Relaxed structures from a DFT study of an adlayer of NH on Si/Ti-terminated C54-TiSi2(131) (axes a < b < c)

They can include metastable forms and reference structures, such as a clean host or a free molecule. Learned potentials proposed many of the starting structures, and made any amorphous part.

A slab (H8N8Si48Ti24), relaxed in rev-vdW-DF2 with the first 36 atoms held:
88
Lattice="11.2998 0 0 -0.3276 9.7828 0 0 0 25" pbc="T T F"
Ti 2.534 0.134 6.02
Si -0.004 1.211 6
Si 8.731 2.317 6.04
Ti 6.192 3.394 6.02
Si 3.653 4.472 6
Si 1.088 5.578 6.04
Ti 9.849 6.655 6.02
Si 7.311 7.733 6
Si 4.746 8.839 6.04
Si 6.667 0.95 6.575
Si 4.103 2.057 6.615
Ti 1.564 3.134 6.596
Si 10.325 4.211 6.575
Si 7.76 5.317 6.615
Ti 5.221 6.395 6.596
Si 2.682 7.472 6.575
Si 0.117 8.578 6.615
Ti 8.879 9.656 6.596
Si 4.083 0.167 8.302
Si 1.518 1.274 8.342
Ti 10.279 2.351 8.322
Si 7.74 3.428 8.302
Si 5.175 4.535 8.342
Ti 2.636 5.612 8.322
Si 0.098 6.689 8.302
Si 8.832 7.796 8.342
Ti 6.294 8.873 8.322
Si 8.189 1.013 8.918
Ti 5.651 2.09 8.898
Si 3.112 3.168 8.878
Si 0.547 4.274 8.918
Ti 9.308 5.351 8.898
Si 6.769 6.428 8.878
Si 4.204 7.535 8.918
Ti 1.666 8.612 8.898
Si 10.427 9.69 8.878
Si 5.596 0.235 10.645
Ti 3.041 1.307 10.634
Si 0.508 2.384 10.611
Si 9.256 3.485 10.631
Ti 6.695 4.575 10.639
Si 4.182 5.661 10.622
Si 1.622 6.749 10.62
Ti 10.358 7.822 10.629
Si 7.829 8.918 10.613
Si 7.18 2.136 11.171
Si 4.606 3.245 11.15
Si 10.865 5.379 11.168
Si 8.267 6.513 11.211
Si 3.219 8.651 11.172
Si 0.621 9.759 11.222
Ti 2.083 4.307 11.3
Ti 9.721 1.054 11.367
Ti 5.745 7.578 11.355
Si 8.248 4.494 12.717
Si 0.628 7.723 12.719
Si 4.552 1.28 12.779
Ti 7.13 0.303 12.938
Si 1.987 2.371 12.897
Ti 10.79 3.547 12.93
Ti 3.144 6.798 12.93
Si 9.298 8.874 12.902
Si 5.716 5.642 12.973
Si 8.725 2.199 13.538
Ti 6.165 3.152 13.472
Si 3.7 4.157 13.517
Si 1.22 5.341 13.541
Si 4.756 8.713 13.518
Ti 9.82 6.372 13.575
Ti 2.142 9.638 13.56
Si 11.204 1.014 13.709
Si 7.258 7.552 13.742
N 7.299 1.807 14.499
N 11.077 5.013 14.476
N 2.705 5.304 14.536
N 3.352 8.247 14.469
N 10.17 2.186 14.591
N 6.196 8.725 14.588
N 0.944 0.127 14.803
N 8.326 6.704 14.845
H 7.876 5.925 15.342
H 0.15 9.149 15.311
H 7.355 1.507 15.477
H 11.123 4.779 15.472
H 2.832 5.527 15.529
H 3.411 8.031 15.469
H 10.268 2.456 15.575
H 6.27 8.998 15.575

A slab (H8N8Si48Ti24), relaxed in rev-vdW-DF2 with the first 36 atoms held:
88
Lattice="11.2998 0 0 -0.3276 9.7828 0 0 0 25" pbc="T T F"
Ti 2.534 0.134 6.02
Si -0.004 1.211 6
Si 8.731 2.317 6.04
Ti 6.192 3.394 6.02
Si 3.653 4.472 6
Si 1.088 5.578 6.04
Ti 9.849 6.655 6.02
Si 7.311 7.733 6
Si 4.746 8.839 6.04
Si 6.667 0.95 6.575
Si 4.103 2.057 6.615
Ti 1.564 3.134 6.596
Si 10.325 4.211 6.575
Si 7.76 5.317 6.615
Ti 5.221 6.395 6.596
Si 2.682 7.472 6.575
Si 0.117 8.578 6.615
Ti 8.879 9.656 6.596
Si 4.083 0.167 8.302
Si 1.518 1.274 8.342
Ti 10.279 2.351 8.322
Si 7.74 3.428 8.302
Si 5.175 4.535 8.342
Ti 2.636 5.612 8.322
Si 0.098 6.689 8.302
Si 8.832 7.796 8.342
Ti 6.294 8.873 8.322
Si 8.189 1.013 8.918
Ti 5.651 2.09 8.898
Si 3.112 3.168 8.878
Si 0.547 4.274 8.918
Ti 9.308 5.351 8.898
Si 6.769 6.428 8.878
Si 4.204 7.535 8.918
Ti 1.666 8.612 8.898
Si 10.427 9.69 8.878
Si 5.615 0.222 10.625
Ti 3.059 1.309 10.633
Si 0.535 2.395 10.613
Si 9.267 3.495 10.642
Ti 6.692 4.564 10.642
Si 4.154 5.643 10.608
Si 1.615 6.755 10.628
Si 7.814 8.906 10.582
Ti 10.352 7.838 10.656
Si 3.227 8.643 11.141
Si 7.217 2.128 11.183
Si 4.61 3.245 11.226
Si 10.83 5.41 11.188
Si 8.251 6.5 11.175
Si 0.657 9.756 11.17
Ti 9.74 1.039 11.322
Ti 5.724 7.563 11.302
Ti 2.058 4.332 11.418
Si 4.65 1.244 12.725
Si 8.239 4.493 12.782
Si 9.146 8.832 12.805
Ti 7.128 0.266 12.94
Ti 10.788 3.582 12.933
Si 5.611 5.622 12.886
Ti 3.132 6.832 12.923
Si 0.517 7.852 12.882
Si 2.072 2.347 12.955
Si -0.012 0.917 13.441
Ti 2.255 9.687 13.409
Si 8.844 2.103 13.53
Ti 9.744 6.39 13.49
Si 4.82 8.636 13.534
Ti 6.167 3.106 13.584
Si 1.063 5.516 13.593
Si 7.273 7.35 13.59
Si 3.591 4.321 13.759
N 0.388 9.229 14.258
N 7.42 1.724 14.481
N 10.35 2.002 14.536
N 10.932 5.051 14.517
N 3.373 8.289 14.461
N 6.307 8.587 14.539
N 2.521 5.466 14.627
N 4.657 3.453 14.841
H 0.091 8.96 15.203
H 4.202 2.672 15.33
H 3.378 8.012 15.447
H 7.472 1.492 15.478
H 10.502 2.234 15.524
H 10.976 4.745 15.493
H 6.419 8.814 15.534
H 2.642 5.771 15.6

A slab (H8N8Si48Ti24), relaxed in rev-vdW-DF2 with the first 36 atoms held:
88
Lattice="11.2998 0 0 -0.3276 9.7828 0 0 0 25" pbc="T T F"
Ti 2.534 0.134 6.02
Si -0.004 1.211 6
Si 8.731 2.317 6.04
Ti 6.192 3.394 6.02
Si 3.653 4.472 6
Si 1.088 5.578 6.04
Ti 9.849 6.655 6.02
Si 7.311 7.733 6
Si 4.746 8.839 6.04
Si 6.667 0.95 6.575
Si 4.103 2.057 6.615
Ti 1.564 3.134 6.596
Si 10.325 4.211 6.575
Si 7.76 5.317 6.615
Ti 5.221 6.395 6.596
Si 2.682 7.472 6.575
Si 0.117 8.578 6.615
Ti 8.879 9.656 6.596
Si 4.083 0.167 8.302
Si 1.518 1.274 8.342
Ti 10.279 2.351 8.322
Si 7.74 3.428 8.302
Si 5.175 4.535 8.342
Ti 2.636 5.612 8.322
Si 0.098 6.689 8.302
Si 8.832 7.796 8.342
Ti 6.294 8.873 8.322
Si 8.189 1.013 8.918
Ti 5.651 2.09 8.898
Si 3.112 3.168 8.878
Si 0.547 4.274 8.918
Ti 9.308 5.351 8.898
Si 6.769 6.428 8.878
Si 4.204 7.535 8.918
Ti 1.666 8.612 8.898
Si 10.427 9.69 8.878
Si 5.62 0.226 10.643
Ti 3.051 1.312 10.645
Si 0.517 2.381 10.607
Si 9.267 3.493 10.63
Si 4.146 5.643 10.578
Si 1.632 6.751 10.624
Si 7.824 8.901 10.573
Ti 6.693 4.572 10.662
Ti 10.372 7.836 10.654
Si 10.868 5.39 11.147
Si 7.189 2.146 11.195
Si 4.598 3.248 11.183
Si 8.29 6.489 11.171
Si 3.237 8.648 11.153
Si 0.657 9.755 11.186
Ti 5.738 7.551 11.324
Ti 9.708 1.051 11.381
Ti 2.052 4.315 11.351
Si 4.629 1.264 12.762
Si 5.479 5.552 12.798
Si 9.166 8.8 12.807
Ti 7.134 0.311 12.943
Si 2.015 2.348 12.934
Ti 10.778 3.587 12.921
Si 8.189 4.552 12.877
Ti 3.129 6.809 12.934
Si 0.582 7.87 12.897
Ti 9.843 6.4 13.404
Ti 2.27 9.681 13.426
Si -0.031 0.93 13.487
Ti 6.126 3.119 13.508
Si 7.201 7.396 13.478
Si 4.805 8.653 13.526
Si 8.81 2.171 13.602
Si 3.646 4.118 13.64
Si 1.157 5.426 13.591
N 8.016 5.981 14.291
N 0.408 9.26 14.286
N 7.36 1.788 14.525
N 11.004 5.013 14.479
N 3.379 8.256 14.469
N 6.304 8.537 14.548
N 10.323 2.002 14.583
N 2.655 5.336 14.576
H 7.717 5.673 15.223
H 0.103 8.958 15.219
H 7.397 1.463 15.496
H 10.987 4.748 15.468
H 3.387 7.987 15.458
H 6.438 8.751 15.544
H 10.511 2.269 15.556
H 2.789 5.589 15.562

A slab (H10N10Si48Ti24), relaxed in rev-vdW-DF2 with the first 36 atoms held:
92
Lattice="11.2998 0 0 -0.3276 9.7828 0 0 0 25" pbc="T T F"
Ti 2.534 0.134 6.02
Si -0.004 1.211 6
Si 8.731 2.317 6.04
Ti 6.192 3.394 6.02
Si 3.653 4.472 6
Si 1.088 5.578 6.04
Ti 9.849 6.655 6.02
Si 7.311 7.733 6
Si 4.746 8.839 6.04
Si 6.667 0.95 6.575
Si 4.103 2.057 6.615
Ti 1.564 3.134 6.596
Si 10.325 4.211 6.575
Si 7.76 5.317 6.615
Ti 5.221 6.395 6.596
Si 2.682 7.472 6.575
Si 0.117 8.578 6.615
Ti 8.879 9.656 6.596
Si 4.083 0.167 8.302
Si 1.518 1.274 8.342
Ti 10.279 2.351 8.322
Si 7.74 3.428 8.302
Si 5.175 4.535 8.342
Ti 2.636 5.612 8.322
Si 0.098 6.689 8.302
Si 8.832 7.796 8.342
Ti 6.294 8.873 8.322
Si 8.189 1.013 8.918
Ti 5.651 2.09 8.898
Si 3.112 3.168 8.878
Si 0.547 4.274 8.918
Ti 9.308 5.351 8.898
Si 6.769 6.428 8.878
Si 4.204 7.535 8.918
Ti 1.666 8.612 8.898
Si 10.427 9.69 8.878
Si 4.124 5.64 10.535
Si 5.609 0.252 10.611
Si 0.487 2.373 10.567
Si 9.275 3.486 10.601
Si 1.604 6.747 10.63
Si 7.823 8.911 10.625
Ti 3.052 1.3 10.662
Ti 6.722 4.624 10.715
Ti 10.318 7.832 10.667
Si 7.205 2.141 11.171
Si 4.639 3.22 11.161
Si 10.852 5.408 11.172
Ti 5.654 7.596 11.22
Si 3.225 8.656 11.154
Si 0.624 9.73 11.195
Ti 2.069 4.285 11.315
Ti 9.71 1.051 11.357
Si 8.077 6.719 11.718
Si 8.443 4.472 12.641
Si 1.789 2.265 12.743
Si 0.658 7.751 12.733
Si 5.476 5.638 12.824
Ti 7.126 0.303 12.946
Si 4.595 1.356 12.927
Ti 10.809 3.548 12.948
Ti 3.125 6.806 12.89
Si 9.456 8.925 12.997
Ti 6.296 3.271 13.429
Si 3.588 4.176 13.411
Si 5.017 8.476 13.538
Si 8.76 2.17 13.572
Si 1.207 5.366 13.551
Ti 9.888 6.443 13.615
Ti 2.214 9.607 13.558
Si 11.249 0.973 13.83
N 4.384 2.771 14.244
Si 7.495 6.944 14.314
N 6.394 5.514 14.42
N 3.527 8.242 14.432
N 7.314 1.753 14.476
N 11.11 4.974 14.496
N 10.197 2.174 14.634
N 2.693 5.241 14.552
N 6.474 8.396 14.597
N 1.117 0.216 14.894
H 4.083 2.497 15.187
H 5.748 5.58 15.22
N 8.855 6.722 15.33
H 3.55 8.025 15.434
H 0.387 9.219 15.435
H 7.317 1.522 15.475
H -0.15 4.73 15.491
H 2.84 5.453 15.545
H 10.278 2.473 15.611
H 6.487 8.759 15.559
H 8.819 6.009 16.067

A slab (H10N10Si48Ti24), relaxed in rev-vdW-DF2 with the first 36 atoms held:
92
Lattice="11.2998 0 0 -0.3276 9.7828 0 0 0 25" pbc="T T F"
Ti 2.534 0.134 6.02
Si -0.004 1.211 6
Si 8.731 2.317 6.04
Ti 6.192 3.394 6.02
Si 3.653 4.472 6
Si 1.088 5.578 6.04
Ti 9.849 6.655 6.02
Si 7.311 7.733 6
Si 4.746 8.839 6.04
Si 6.667 0.95 6.575
Si 4.103 2.057 6.615
Ti 1.564 3.134 6.596
Si 10.325 4.211 6.575
Si 7.76 5.317 6.615
Ti 5.221 6.395 6.596
Si 2.682 7.472 6.575
Si 0.117 8.578 6.615
Ti 8.879 9.656 6.596
Si 4.083 0.167 8.302
Si 1.518 1.274 8.342
Ti 10.279 2.351 8.322
Si 7.74 3.428 8.302
Si 5.175 4.535 8.342
Ti 2.636 5.612 8.322
Si 0.098 6.689 8.302
Si 8.832 7.796 8.342
Ti 6.294 8.873 8.322
Si 8.189 1.013 8.918
Ti 5.651 2.09 8.898
Si 3.112 3.168 8.878
Si 0.547 4.274 8.918
Ti 9.308 5.351 8.898
Si 6.769 6.428 8.878
Si 4.204 7.535 8.918
Ti 1.666 8.612 8.898
Si 10.427 9.69 8.878
Si 7.776 8.911 10.543
Si 5.603 0.241 10.618
Ti 3.051 1.305 10.624
Si 0.524 2.384 10.618
Si 9.273 3.487 10.646
Si 4.138 5.649 10.583
Si 1.627 6.753 10.632
Ti 6.687 4.604 10.714
Ti 10.356 7.823 10.666
Si 7.21 2.147 11.148
Si 3.242 8.656 11.143
Si 4.597 3.242 11.212
Si 10.864 5.392 11.196
Ti 5.701 7.567 11.244
Si 0.646 9.744 11.175
Ti 9.724 1.006 11.346
Si 8.253 6.499 11.261
Ti 2.073 4.316 11.41
Si 4.646 1.241 12.718
Si 8.923 8.646 12.685
Si 8.34 4.477 12.765
Ti 7.123 0.36 12.925
Si 2.074 2.319 12.943
Ti 3.146 6.84 12.893
Si 0.551 7.846 12.877
Ti 10.826 3.581 12.96
Si 5.606 5.723 12.983
Si 0.012 0.898 13.434
Ti 2.287 9.655 13.434
Ti 6.181 3.096 13.503
Si 4.939 8.595 13.521
Si 8.911 2.086 13.551
Si 1.128 5.495 13.603
Ti 9.834 6.395 13.603
Si 3.656 4.365 13.711
N 0.368 9.196 14.236
N 3.475 8.291 14.439
N 7.457 1.81 14.471
N 11.042 4.966 14.537
N 6.429 6.146 14.516
Si 7.525 7.501 14.457
N 10.391 1.959 14.559
N 2.58 5.468 14.625
N 6.357 8.837 14.658
N 4.701 3.451 14.778
H 6.745 5.36 15.093
H 0.003 8.897 15.148
H 4.236 2.704 15.308
N 8.952 7.144 15.331
H 3.503 7.97 15.412
H 7.488 1.573 15.467
H 10.552 2.192 15.545
H 11.107 4.742 15.536
H 2.722 5.772 15.594
H 6.232 9.271 15.582
H 8.915 6.616 16.212

A slab (H10N10Si48Ti24), relaxed in rev-vdW-DF2 with the first 36 atoms held:
92
Lattice="11.2998 0 0 -0.3276 9.7828 0 0 0 25" pbc="T T F"
Ti 2.534 0.134 6.02
Si -0.004 1.211 6
Si 8.731 2.317 6.04
Ti 6.192 3.394 6.02
Si 3.653 4.472 6
Si 1.088 5.578 6.04
Ti 9.849 6.655 6.02
Si 7.311 7.733 6
Si 4.746 8.839 6.04
Si 6.667 0.95 6.575
Si 4.103 2.057 6.615
Ti 1.564 3.134 6.596
Si 10.325 4.211 6.575
Si 7.76 5.317 6.615
Ti 5.221 6.395 6.596
Si 2.682 7.472 6.575
Si 0.117 8.578 6.615
Ti 8.879 9.656 6.596
Si 4.083 0.167 8.302
Si 1.518 1.274 8.342
Ti 10.279 2.351 8.322
Si 7.74 3.428 8.302
Si 5.175 4.535 8.342
Ti 2.636 5.612 8.322
Si 0.098 6.689 8.302
Si 8.832 7.796 8.342
Ti 6.294 8.873 8.322
Si 8.189 1.013 8.918
Ti 5.651 2.09 8.898
Si 3.112 3.168 8.878
Si 0.547 4.274 8.918
Ti 9.308 5.351 8.898
Si 6.769 6.428 8.878
Si 4.204 7.535 8.918
Ti 1.666 8.612 8.898
Si 10.427 9.69 8.878
Si 4.12 5.636 10.53
Si 5.609 0.25 10.612
Si 0.485 2.376 10.565
Si 9.264 3.494 10.601
Si 1.595 6.752 10.635
Si 7.823 8.909 10.602
Ti 3.053 1.298 10.664
Ti 6.723 4.63 10.727
Ti 10.31 7.84 10.677
Si 7.209 2.135 11.173
Si 4.643 3.215 11.163
Si 10.836 5.412 11.167
Ti 5.648 7.59 11.232
Si 3.216 8.65 11.156
Si 0.624 9.727 11.194
Ti 9.711 1.059 11.324
Ti 2.061 4.287 11.317
Si 8.047 6.756 11.793
Si 8.441 4.48 12.649
Si 1.776 2.256 12.735
Si 5.447 5.617 12.823
Si 0.635 7.736 12.751
Ti 7.151 0.258 12.945
Si 4.599 1.334 12.925
Ti 10.801 3.534 12.936
Ti 3.112 6.801 12.89
Si 9.467 8.972 13.02
Ti 6.3 3.264 13.438
Si 3.586 4.148 13.413
Si 4.99 8.487 13.541
Si 8.765 2.155 13.552
Si 1.228 5.349 13.561
Ti 2.205 9.606 13.56
Ti 9.854 6.436 13.684
Si 11.257 0.968 13.863
N 4.385 2.737 14.242
Si 7.421 6.903 14.328
N 6.351 5.469 14.429
N 3.505 8.233 14.436
N 7.317 1.738 14.457
N 11.116 4.981 14.481
N 10.191 2.181 14.631
N 2.704 5.206 14.565
N 6.434 8.37 14.615
N 1.153 0.262 14.933
H 4.08 2.464 15.184
H 5.712 5.513 15.236
N 8.786 6.741 15.348
H 3.534 8.015 15.437
H 7.319 1.517 15.459
H 11.098 4.745 15.476
H 0.452 9.264 15.492
H 10.252 2.496 15.605
H 2.851 5.41 15.559
H 6.427 8.731 15.578
H 9.022 7.428 16.068

A slab (H10N10Si48Ti24), relaxed in rev-vdW-DF2 with the first 36 atoms held:
92
Lattice="11.2998 0 0 -0.3276 9.7828 0 0 0 25" pbc="T T F"
Ti 2.534 0.134 6.02
Si -0.004 1.211 6
Si 8.731 2.317 6.04
Ti 6.192 3.394 6.02
Si 3.653 4.472 6
Si 1.088 5.578 6.04
Ti 9.849 6.655 6.02
Si 7.311 7.733 6
Si 4.746 8.839 6.04
Si 6.667 0.95 6.575
Si 4.103 2.057 6.615
Ti 1.564 3.134 6.596
Si 10.325 4.211 6.575
Si 7.76 5.317 6.615
Ti 5.221 6.395 6.596
Si 2.682 7.472 6.575
Si 0.117 8.578 6.615
Ti 8.879 9.656 6.596
Si 4.083 0.167 8.302
Si 1.518 1.274 8.342
Ti 10.279 2.351 8.322
Si 7.74 3.428 8.302
Si 5.175 4.535 8.342
Ti 2.636 5.612 8.322
Si 0.098 6.689 8.302
Si 8.832 7.796 8.342
Ti 6.294 8.873 8.322
Si 8.189 1.013 8.918
Ti 5.651 2.09 8.898
Si 3.112 3.168 8.878
Si 0.547 4.274 8.918
Ti 9.308 5.351 8.898
Si 6.769 6.428 8.878
Si 4.204 7.535 8.918
Ti 1.666 8.612 8.898
Si 10.427 9.69 8.878
Si 5.596 0.229 10.629
Ti 3.043 1.304 10.628
Si 0.479 2.368 10.557
Si 9.268 3.496 10.637
Si 4.181 5.664 10.586
Si 1.631 6.747 10.631
Ti 6.716 4.592 10.674
Ti 10.34 7.835 10.672
Si 7.804 8.925 10.664
Si 7.208 2.143 11.103
Si 4.624 3.232 11.14
Si 10.869 5.386 11.161
Si 3.205 8.657 11.169
Si 0.628 9.754 11.209
Ti 9.693 1.044 11.34
Ti 2.085 4.293 11.315
Si 8.246 6.535 11.272
Ti 5.729 7.587 11.439
Si 1.79 2.266 12.716
Si 8.329 4.522 12.737
Si 0.639 7.733 12.758
Ti 7.056 0.432 12.911
Si 4.488 1.353 12.853
Ti 10.793 3.52 12.917
Ti 3.159 6.84 12.936
Si 5.613 5.582 13.021
Si 9.666 8.923 13.004
Ti 6.226 3.118 13.365
Si 3.629 4.191 13.428
Si 8.787 2.162 13.539
Si 1.212 5.347 13.517
Ti 9.963 6.322 13.508
Si 4.683 8.823 13.536
Ti 2.142 9.648 13.559
Si 6.975 7.565 13.824
Si 0.011 0.964 13.915
N 4.334 2.712 14.226
N 8.695 7.894 14.226
N 7.355 1.821 14.489
N 11.092 4.978 14.495
N 2.677 5.241 14.543
N 3.34 8.225 14.498
N 10.219 2.182 14.625
N 6.383 6.112 14.59
N 6.136 8.936 14.581
N 1.199 0.342 15.033
H 4.018 2.411 15.155
H 6.951 5.491 15.174
H 8.85 8.214 15.192
H 7.36 1.541 15.474
H -0.134 4.685 15.473
H 2.85 5.498 15.521
H 3.449 8.01 15.495
H 10.279 2.507 15.597
H 6.152 9.239 15.563
H 0.555 9.376 15.664

A slab (H12N12Si48Ti24), relaxed in rev-vdW-DF2 with the first 36 atoms held:
96
Lattice="11.2998 0 0 -0.3276 9.7828 0 0 0 25" pbc="T T F"
Ti 2.534 0.134 6.02
Si -0.004 1.211 6
Si 8.731 2.317 6.04
Ti 6.192 3.394 6.02
Si 3.653 4.472 6
Si 1.088 5.578 6.04
Ti 9.849 6.655 6.02
Si 7.311 7.733 6
Si 4.746 8.839 6.04
Si 6.667 0.95 6.575
Si 4.103 2.057 6.615
Ti 1.564 3.134 6.596
Si 10.325 4.211 6.575
Si 7.76 5.317 6.615
Ti 5.221 6.395 6.596
Si 2.682 7.472 6.575
Si 0.117 8.578 6.615
Ti 8.879 9.656 6.596
Si 4.083 0.167 8.302
Si 1.518 1.274 8.342
Ti 10.279 2.351 8.322
Si 7.74 3.428 8.302
Si 5.175 4.535 8.342
Ti 2.636 5.612 8.322
Si 0.098 6.689 8.302
Si 8.832 7.796 8.342
Ti 6.294 8.873 8.322
Si 8.189 1.013 8.918
Ti 5.651 2.09 8.898
Si 3.112 3.168 8.878
Si 0.547 4.274 8.918
Ti 9.308 5.351 8.898
Si 6.769 6.428 8.878
Si 4.204 7.535 8.918
Ti 1.666 8.612 8.898
Si 10.427 9.69 8.878
Si 4.115 5.628 10.537
Si 7.8 8.896 10.488
Si 5.601 0.237 10.615
Si 0.485 2.361 10.619
Si 9.254 3.453 10.553
Si 1.618 6.758 10.628
Ti 3.043 1.306 10.681
Ti 6.717 4.621 10.71
Ti 10.315 7.878 10.743
Si 4.661 3.195 11.143
Si 10.87 5.411 11.139
Ti 9.653 1.079 11.236
Si 7.206 2.131 11.193
Si 3.225 8.656 11.15
Si 0.895 0.029 11.343
Ti 2.048 4.279 11.336
Ti 5.637 7.571 11.253
Si 7.91 7.049 12.17
Si 8.606 4.772 12.387
Si 0.746 7.72 12.716
Si 1.77 2.213 12.812
Si 5.48 5.563 12.832
Si 9.192 8.998 12.843
Ti 7.102 0.18 12.89
Si 4.648 1.385 12.918
Ti 10.764 3.506 12.938
Ti 3.136 6.779 12.887
Si 3.569 4.152 13.433
Ti 6.48 3.21 13.503
Si 1.21 5.34 13.573
Si 5.079 8.359 13.643
Ti 2.251 9.649 13.566
Si 9.005 1.842 13.701
N 8.626 3.631 13.795
Ti 9.972 6.617 13.807
N 4.5 2.801 14.226
Si 0.268 0.395 14.363
N 3.546 8.201 14.431
N 10.055 8.8 14.45
N 7.456 1.458 14.451
N 11.072 4.973 14.478
N 6.351 5.29 14.469
N 2.668 5.192 14.593
Si 7.425 6.712 14.572
N 10.492 1.8 14.688
H 8.691 4.087 14.719
N 6.428 8.152 14.815
H 4.203 2.492 15.16
H 5.666 5.267 15.239
H 9.384 8.914 15.227
N 1.644 0.159 15.352
H 7.319 1.14 15.414
H 3.479 7.952 15.424
H 11.071 4.707 15.468
N 8.81 6.463 15.499
H 10.535 2.195 15.637
H 2.814 5.406 15.585
H 6.324 8.526 15.764
H 1.334 9.269 16.125
H 8.998 6.673 16.48

A slab (H12N12Si48Ti24), relaxed in rev-vdW-DF2 with the first 36 atoms held:
96
Lattice="11.2998 0 0 -0.3276 9.7828 0 0 0 25" pbc="T T F"
Ti 2.534 0.134 6.02
Si -0.004 1.211 6
Si 8.731 2.317 6.04
Ti 6.192 3.394 6.02
Si 3.653 4.472 6
Si 1.088 5.578 6.04
Ti 9.849 6.655 6.02
Si 7.311 7.733 6
Si 4.746 8.839 6.04
Si 6.667 0.95 6.575
Si 4.103 2.057 6.615
Ti 1.564 3.134 6.596
Si 10.325 4.211 6.575
Si 7.76 5.317 6.615
Ti 5.221 6.395 6.596
Si 2.682 7.472 6.575
Si 0.117 8.578 6.615
Ti 8.879 9.656 6.596
Si 4.083 0.167 8.302
Si 1.518 1.274 8.342
Ti 10.279 2.351 8.322
Si 7.74 3.428 8.302
Si 5.175 4.535 8.342
Ti 2.636 5.612 8.322
Si 0.098 6.689 8.302
Si 8.832 7.796 8.342
Ti 6.294 8.873 8.322
Si 8.189 1.013 8.918
Ti 5.651 2.09 8.898
Si 3.112 3.168 8.878
Si 0.547 4.274 8.918
Ti 9.308 5.351 8.898
Si 6.769 6.428 8.878
Si 4.204 7.535 8.918
Ti 1.666 8.612 8.898
Si 10.427 9.69 8.878
Si 0.503 2.423 10.578
Si 9.246 3.479 10.609
Si 4.037 5.749 10.587
Si 7.805 8.869 10.641
Si 5.594 0.224 10.658
Ti 3.106 1.361 10.664
Ti 6.725 4.614 10.713
Si 1.545 6.761 10.667
Ti 10.342 7.834 10.701
Si 4.55 3.422 10.945
Si 0.999 0.047 11.058
Si 7.187 2.127 11.207
Si 10.835 5.368 11.168
Si 3.183 8.64 11.169
Ti 9.745 1.021 11.324
Ti 2.02 4.321 11.299
Ti 5.639 7.574 11.319
Si 8.101 6.618 11.699
Si 4.722 1.633 12.593
Si 8.435 4.362 12.709
Si 5.313 5.459 12.824
Si 0.54 8.113 12.761
Si 2.158 2.372 12.937
Ti 10.794 3.459 12.894
Si 9.159 8.799 12.86
Ti 7.085 0.211 12.97
Ti 3.018 6.727 12.953
Si 0.05 0.981 13.392
Ti 2.464 9.71 13.471
Si 8.862 2.005 13.571
Ti 9.983 6.295 13.629
Si 1.283 5.044 13.739
Si 4.942 8.345 13.739
N 4.94 0.358 13.843
Ti 6.326 3.297 13.772
N 0.884 6.787 13.883
Si 3.787 3.731 14.088
Si 7.491 6.859 14.202
N 0.519 9.367 14.177
N 6.377 5.459 14.367
N 7.428 1.667 14.503
N 11.094 4.604 14.546
N 3.401 8.013 14.535
N 10.339 1.869 14.56
N 2.758 5.053 14.711
N 6.47 8.261 14.656
H 4.993 0.794 14.782
H 0.997 7.102 14.854
H 0.162 9.069 15.093
H 5.784 5.555 15.206
N 8.844 6.558 15.236
N 4.91 3.168 15.279
H 7.431 1.399 15.493
H 10.524 2.148 15.528
H 11.001 4.256 15.503
H 3.324 7.719 15.514
H 6.587 8.611 15.617
H 2.817 5.373 15.685
H 8.745 5.816 15.94
H 4.994 3.594 16.21

A slab (H12N12Si48Ti24), relaxed in rev-vdW-DF2 with the first 36 atoms held:
96
Lattice="11.2998 0 0 -0.3276 9.7828 0 0 0 25" pbc="T T F"
Ti 2.534 0.134 6.02
Si -0.004 1.211 6
Si 8.731 2.317 6.04
Ti 6.192 3.394 6.02
Si 3.653 4.472 6
Si 1.088 5.578 6.04
Ti 9.849 6.655 6.02
Si 7.311 7.733 6
Si 4.746 8.839 6.04
Si 6.667 0.95 6.575
Si 4.103 2.057 6.615
Ti 1.564 3.134 6.596
Si 10.325 4.211 6.575
Si 7.76 5.317 6.615
Ti 5.221 6.395 6.596
Si 2.682 7.472 6.575
Si 0.117 8.578 6.615
Ti 8.879 9.656 6.596
Si 4.083 0.167 8.302
Si 1.518 1.274 8.342
Ti 10.279 2.351 8.322
Si 7.74 3.428 8.302
Si 5.175 4.535 8.342
Ti 2.636 5.612 8.322
Si 0.098 6.689 8.302
Si 8.832 7.796 8.342
Ti 6.294 8.873 8.322
Si 8.189 1.013 8.918
Ti 5.651 2.09 8.898
Si 3.112 3.168 8.878
Si 0.547 4.274 8.918
Ti 9.308 5.351 8.898
Si 6.769 6.428 8.878
Si 4.204 7.535 8.918
Ti 1.666 8.612 8.898
Si 10.427 9.69 8.878
Si 5.584 0.223 10.592
Si 0.484 2.397 10.61
Si 9.272 3.45 10.643
Si 4.104 5.651 10.556
Si 1.633 6.732 10.619
Si 7.763 8.977 10.611
Ti 3.045 1.335 10.726
Ti 6.712 4.63 10.713
Ti 10.389 7.83 10.667
Si 8.22 6.663 11.115
Si 3.227 8.641 11.143
Si 0.639 9.759 11.145
Si 7.204 2.139 11.195
Si 4.613 3.288 11.22
Si 10.877 5.385 11.219
Ti 5.692 7.566 11.181
Ti 9.688 1.031 11.408
Ti 2.072 4.28 11.429
Si 8.428 4.746 12.537
Si 4.776 1.286 12.607
Si 9.04 8.705 12.768
Ti 7.035 0.241 12.94
Si 5.54 5.692 12.854
Ti 3.115 6.767 12.857
Si 0.623 7.822 12.858
Ti 10.739 3.455 13.012
Si 1.905 2.36 13.075
Si 11.217 0.812 13.451
Si 5.078 8.294 13.523
Ti 6.338 3.197 13.593
Si 1.099 5.421 13.591
Ti 9.89 6.467 13.584
Ti 2.413 9.659 13.566
Si 3.633 4.356 13.659
Si 8.847 1.831 13.841
N 8.547 3.593 13.888
N 0.451 9.174 14.179
N 6.484 5.57 14.415
Si 7.588 6.985 14.405
N 3.56 8.207 14.399
N 11.009 4.916 14.515
N 7.301 1.468 14.565
N 2.542 1.594 14.572
N 2.545 5.409 14.623
N 6.46 8.363 14.647
N 10.346 1.683 14.745
N 4.686 3.407 14.678
H 8.642 4.048 14.805
H 4.148 2.602 15.053
H 0.158 8.897 15.124
H 5.868 5.463 15.233
H 1.921 1.675 15.39
N 8.96 6.809 15.391
H 3.542 7.927 15.385
H 7.127 1.133 15.514
H 11.093 4.727 15.52
H 2.672 5.709 15.596
H 6.378 8.733 15.602
H 10.569 1.829 15.733
H 9.02 6.242 16.241
